Relaxed surfaces of FeSeS (Pbca)

Miller indices refer to the conventional cell with roughly a = 11.1 Å, b = 5.6 Å, c = 5.7 Å. A slab's termination, or an adsorbate's site, needn't be the most stable one. Unless it was free, the lattice is the bulk crystal's, which may come from another functional.

A (100) slab (8 Fe, 8 S and 8 Se atoms), relaxed in r2SCAN+rVV10:
24
Lattice="5.5627 0 0 0 5.6629 0 0 0 23.6958" pbc="T T F"
Se 0.694 0.212 7.115
Se 2.087 3.044 7.115
Fe 2.771 0.995 7.874
Fe 0.01 3.826 7.874
S 4.844 1.732 8.25
S 3.5 4.563 8.25
S 2.058 1.089 9.838
S 0.723 3.92 9.838
Fe 0.062 1.915 10.41
Fe 2.719 4.747 10.41
Se 3.464 2.552 11.061
Se 4.88 5.383 11.061
Se 0.683 2.552 12.635
Se 2.099 5.383 12.635
Fe 2.843 1.915 13.286
Fe 5.501 4.747 13.286
S 4.839 1.089 13.858
S 3.505 3.92 13.858
S 2.062 1.732 15.446
S 0.719 4.563 15.446
Fe 5.553 0.995 15.821
Fe 2.791 3.826 15.821
Se 3.476 0.212 16.581
Se 4.868 3.044 16.581

A (001) slab (16 Fe, 16 S and 16 Se atoms), relaxed in r2SCAN+rVV10:
48
Lattice="5.5627 0 0 0 11.1334 0 0 0 24.8074" pbc="T T F"
Se 2.091 7.649 7.054
Se 4.873 9.051 7.054
Fe 0.024 6.913 7.846
Fe 2.805 9.787 7.846
S 3.534 0.701 7.865
S 0.753 4.866 7.865
S 3.502 6.323 8.399
S 0.721 10.377 8.399
Fe 5.458 1.287 8.722
Fe 2.677 4.28 8.722
Se 2.091 2.009 9.186
Se 4.873 3.557 9.186
Se 0.666 7.568 9.902
Se 3.447 9.132 9.902
Fe 2.812 6.883 10.541
Fe 0.031 9.817 10.541
S 4.845 0.738 10.668
S 2.064 4.829 10.668
S 4.852 6.302 11.324
S 2.071 10.398 11.324
Fe 2.836 1.352 11.439
Fe 0.054 4.214 11.439
Se 0.679 1.997 12.094
Se 3.46 3.57 12.094
Se 2.103 7.564 12.713
Se 4.884 9.136 12.713
Fe 5.508 6.919 13.368
Fe 2.727 9.781 13.368
S 3.492 0.735 13.484
S 0.71 4.832 13.484
S 3.499 6.305 14.139
S 0.717 10.395 14.139
Fe 5.532 1.316 14.266
Fe 2.75 4.251 14.266
Se 2.116 2.001 14.906
Se 4.897 3.565 14.906
Se 0.69 7.576 15.622
Se 3.471 9.124 15.622
Fe 2.886 6.853 16.086
Fe 0.104 9.847 16.086
S 4.842 0.756 16.408
S 2.061 4.811 16.408
S 4.81 6.268 16.942
S 2.029 10.432 16.942
Fe 2.758 1.346 16.962
Fe 5.539 4.22 16.962
Se 0.69 2.082 17.754
Se 3.471 3.484 17.754

A (011) slab (24 Fe, 24 S and 24 Se atoms), relaxed in r2SCAN+rVV10:
72
Lattice="7.938 0 0 0 11.1334 0 0 0 25.5241" pbc="T T F"
S 2.302 6.704 7.034
Se 4.224 7.758 7.101
S 5.568 10.845 7.125
Se 0.972 3.354 7.506
S 2.823 0.601 7.657
Se 7.338 7.542 7.903
Fe 4.014 9.892 8.28
Se 3.926 3.506 8.394
S 5.799 4.859 8.495
Fe 6.563 9.62 8.498
Fe 4.724 1.25 8.56
Fe 0.948 1.292 8.608
Fe 1.417 6.913 9.046
Fe 5.328 7 9.129
Se 2.191 9.035 9.171
S 0.35 10.484 9.191
S 0.848 4.736 9.372
Se 6.806 2.015 9.468
S 3.344 6.296 9.99
Se 5.296 9.074 10.194
Fe 6.799 4.209 10.405
S 3.9 0.726 10.546
Se 1.898 1.99 10.523
Fe 2.788 4.191 10.456
S 6.341 6.289 11.012
Se 0.348 7.507 11.054
Fe 3.343 9.779 11.123
Fe 7.389 9.762 11.074
S 6.829 0.751 11.527
Se 4.837 3.557 11.486
Se 3.375 7.517 12.019
S 1.379 10.373 12.06
Fe 4.866 1.332 12.424
Se 7.861 3.554 12.423
S 1.902 4.802 12.449
Fe 0.821 1.328 12.49
Fe 5.451 6.895 13.034
Fe 1.406 6.899 13.1
Se 6.35 9.12 13.101
S 4.371 10.368 13.075
Se 2.897 1.951 13.505
S 4.893 4.806 13.464
S 7.381 6.318 13.997
Se 1.435 9.124 14.038
Fe 2.929 4.212 14.401
S 7.869 0.722 14.512
Se 5.924 1.94 14.47
Fe 6.822 4.195 14.45
S 2.373 6.293 14.978
Se 4.374 7.557 15.001
Fe 3.484 9.758 15.069
Fe 7.412 9.775 15.119
Se 0.977 3.508 15.33
S 2.928 0.73 15.534
Se 7.404 7.582 16.056
S 5.424 10.302 16.152
S 5.923 4.917 16.333
Fe 0.945 1.433 16.395
Se 4.082 3.468 16.353
Fe 4.855 1.346 16.478
Fe 5.324 6.859 16.916
Fe 7.647 4.053 17.026
Fe 1.549 6.816 16.964
S 0.474 10.426 17.029
Se 2.346 9.073 17.13
Fe 2.258 4.325 17.244
Se 6.872 1.975 17.621
S 3.449 6.168 17.867
Se 5.301 8.921 18.018
Se 2.049 2.192 18.423
S 0.705 5.279 18.399
S 3.971 1.138 18.49
